Relaxed surfaces of Sb (R-3m)

Miller indices refer to the conventional cell with roughly a = 4.3 Å, c = 11.2 Å. A slab's termination, or an adsorbate's site, needn't be the most stable one. Unless it was free, the lattice is the bulk crystal's, which may come from another functional.

A (0001) slab (Sb6), relaxed in RPBE:
6
Lattice="4.3275 0 0 -2.1638 3.7478 0 0 0 23.3883" pbc="T T F"
Sb 0 0 6.786
Sb 2.164 1.249 8.344
Sb 0 2.499 10.919
Sb 0 0 12.469
Sb 2.164 1.249 15.044
Sb 0 2.499 16.602

A (0001) slab with O2H added as an adsorbate (HO2Sb18), relaxed in RPBE with the first 9 atoms held:
21
Lattice="0 7.4955 0 -6.4913 3.7478 0 0 0 23.3883" pbc="T T F"
Sb 0 0 5.536
Sb -2.164 3.748 5.536
Sb -4.328 7.496 5.536
Sb -2.164 1.249 7.094
Sb -4.328 4.997 7.094
Sb 0 4.997 7.094
Sb -4.328 2.499 9.669
Sb 0 2.499 9.669
Sb -2.164 6.246 9.669
Sb -4.318 7.497 11.199
Sb -0.011 7.489 11.196
Sb -2.155 3.679 11.296
Sb -2.189 1.362 13.701
Sb -4.326 5.085 13.829
Sb -0.051 5.09 13.792
Sb -4.315 2.546 15.309
Sb -0.065 2.57 15.285
Sb -2.183 6.159 15.535
O -2.516 4.348 16.717
O -1.704 4.403 17.96
H -2.403 4.62 18.607

A (0001) slab with O2H added as an adsorbate (HO2Sb18), relaxed in RPBE with the first 9 atoms held:
21
Lattice="0 7.4955 0 -6.4913 3.7478 0 0 0 23.3883" pbc="T T F"
Sb 0 0 5.536
Sb -2.164 3.748 5.536
Sb -4.328 7.496 5.536
Sb -2.164 1.249 7.094
Sb -4.328 4.997 7.094
Sb 0 4.997 7.094
Sb -4.328 2.499 9.669
Sb 0 2.499 9.669
Sb -2.164 6.246 9.669
Sb -2.168 3.744 11.196
Sb -4.323 7.496 11.199
Sb -0.068 0.042 11.297
Sb -2.051 8.678 13.68
Sb -4.299 4.906 13.823
Sb -6.388 8.747 13.919
Sb -6.466 6.174 15.319
Sb -2.155 6.254 15.3
Sb -4.323 2.531 15.609
O -5.159 3.176 17.466
O -0.114 7.229 17.554
H -0.385 6.548 18.2
